Relaxed point defects in NbIr3 (Pm-3m)

Each is one defect in a periodic cell, named by the atoms that it adds and removes. Nearby atoms may have rearranged, and its site needn't be the most stable one. Unless it was free, the lattice is the bulk crystal's, which may come from another functional.

One Nb vacancy (Ir36Nb11), relaxed in r2SCAN:
47
Lattice="3.8993 7.7986 3.8993 3.8993 3.8993 -7.7986 -7.7986 3.8993 3.8993" pbc="T T T"
Ir 1.957 3.899 -5.856
Ir 3.903 5.842 -5.857
Ir 1.95 1.95 -3.899
Nb 0.002 3.899 -3.901
Ir 1.946 5.85 -3.898
Ir -1.956 5.856 -3.898
Nb -0.024 7.8 -3.898
Nb 3.927 7.799 -3.927
Ir 5.857 9.755 -3.903
Ir 1.952 3.903 -1.95
Ir -3.898 5.856 -1.956
Ir -1.96 7.799 -1.96
Ir 1.953 7.799 -1.953
Ir 1.95 11.694 -1.952
Ir -1.95 3.899 -1.95
Ir 0.004 5.848 -1.945
Ir 3.899 5.849 -1.95
Ir 0.002 9.75 -1.944
Ir 3.898 9.748 -1.946
Nb -3.901 3.899 0.002
Nb -0.004 3.868 -0.004
Ir -1.945 5.848 0.004
Ir 1.944 5.847 -0.002
Nb -3.898 7.8 -0.024
Nb 0 7.799 0
Nb 3.898 7.797 0.024
Ir -1.944 9.75 0.002
Ir 1.945 9.749 -0.004
Nb 0.004 11.729 0.004
Ir -3.899 1.95 1.95
Ir 1.95 3.899 1.95
Ir -3.898 5.85 1.946
Ir -0.002 5.847 1.944
Ir -0.004 9.749 1.945
Ir -5.856 3.899 1.957
Ir -1.95 3.903 1.952
Ir -1.953 7.799 1.953
Ir 1.96 7.798 1.96
Ir 3.898 9.741 1.956
Ir -1.952 11.694 1.95
Ir -5.857 5.842 3.903
Ir -1.95 5.849 3.899
Nb -3.927 7.799 3.927
Nb 0.024 7.797 3.898
Ir -1.946 9.748 3.898
Ir 1.956 9.741 3.898
Ir -3.903 9.755 5.857

One Ir vacancy (Ir35Nb12), relaxed in r2SCAN:
47
Lattice="3.8993 7.7986 3.8993 3.8993 3.8993 -7.7986 -7.7986 3.8993 3.8993" pbc="T T T"
Nb 3.896 3.954 -7.739
Nb 3.902 7.744 -3.959
Ir 1.931 5.847 -3.905
Ir -1.949 5.853 -3.898
Nb 0 7.799 -3.899
Ir 5.849 9.748 -3.899
Ir 3.903 5.852 -1.977
Ir 1.956 7.8 -1.953
Ir 3.898 9.73 -1.966
Ir 5.834 11.706 -1.95
Ir -0.003 1.946 -1.922
Ir -1.953 3.899 -1.947
Ir 1.95 3.899 -1.95
Ir 0.002 5.832 -1.933
Ir -3.901 5.879 -1.947
Ir -1.933 7.807 -1.947
Ir -0.014 9.751 -1.945
Ir -1.934 11.69 -1.949
Ir 1.95 11.698 -1.95
Nb -3.9 7.852 -0.054
Ir -1.95 5.849 0
Ir 1.957 5.846 0.003
Nb 0.009 7.788 0.006
Nb 3.899 7.799 0
Ir -1.928 9.748 -0.005
Ir 1.955 9.748 -0.005
Ir 5.841 9.752 -0.003
Nb 0.004 11.709 0.01
Nb 3.895 11.693 0.007
Nb 0.001 3.845 0.054
Ir -3.886 1.947 1.945
Ir -1.966 3.891 1.947
Ir 0.002 5.819 1.947
Ir -3.901 5.866 1.933
Ir -1.946 7.799 1.947
Ir 0 9.748 1.95
Ir -1.948 11.7 1.946
Ir 1.948 7.796 1.954
Ir -1.951 5.845 3.898
Ir -5.83 5.851 3.905
Nb -3.895 7.804 3.893
Nb -0.004 7.788 3.89
Ir -1.955 9.748 3.904
Ir 1.928 9.748 3.904
Nb -0.009 11.709 3.894
Ir -3.898 9.767 5.865
Ir -1.956 11.696 5.852
